Relaxed point defects in GaFe6 (C2/m)

Each is one defect in a periodic cell, named by the atoms that it adds and removes. Nearby atoms may have rearranged, and its site needn't be the most stable one. Unless it was free, the lattice is the bulk crystal's, which may come from another functional.

One Fe vacancy (Fe47Ga8, net moment 120.3 μB), relaxed in r2SCAN:
55
Lattice="8.1373 0 4.7753 0.4741 8.1463 -4.767 -0.4741 8.1463 4.767" pbc="T T T"
Fe 1.533 8.146 -2.035
Fe 1.848 6.072 -0.664
Fe 6.08 8.146 -0.73
Fe 1.848 10.22 -0.664
Ga 4.282 6.217 -0.064
Ga 4.282 10.075 -0.064
Ga 0.003 4.072 -0.005
Ga 0.023 8.146 0.003
Ga 0.003 12.221 -0.005
Fe 2.507 8.146 0.607
Fe 2.436 4.05 0.698
Fe 6.715 6.129 0.678
Fe 6.715 10.164 0.678
Fe 2.436 12.243 0.698
Fe 0.505 2.024 1.392
Fe 4.796 4.099 1.381
Fe 0.494 6.108 1.395
Fe 4.831 8.146 1.442
Fe 0.494 10.185 1.395
Fe 4.796 12.194 1.381
Fe 0.505 14.269 1.392
Fe 2.857 6.117 2.041
Fe 2.857 10.176 2.041
Fe 2.851 1.922 2.137
Fe 7.152 4.088 2.064
Fe 7.171 8.146 2.082
Fe 7.152 12.205 2.064
Fe 2.851 14.371 2.137
Fe 5.303 2.072 2.686
Fe 0.987 4.066 2.693
Fe 5.286 6.111 2.717
Fe 0.981 8.146 2.679
Fe 5.286 10.182 2.717
Fe 0.987 12.226 2.693
Fe 5.303 14.221 2.686
Fe 7.635 2.042 3.38
Fe 3.336 4.043 3.383
Fe 7.642 6.115 3.381
Fe 3.329 8.146 3.378
Fe 7.642 10.178 3.381
Fe 3.336 12.25 3.383
Fe 7.635 14.25 3.38
Fe 5.704 4.072 4.085
Fe 1.395 6.109 4.07
Fe 5.703 8.146 4.1
Fe 1.395 10.184 4.07
Fe 5.704 12.221 4.085
Ga 3.815 6.107 4.793
Ga 3.815 10.186 4.793
Fe 1.945 8.146 5.418
Fe 6.264 6.109 5.457
Fe 6.264 10.184 5.457
Fe 4.303 8.146 6.211
Fe 6.668 8.146 6.84
Ga 7.632 8.146 9.515
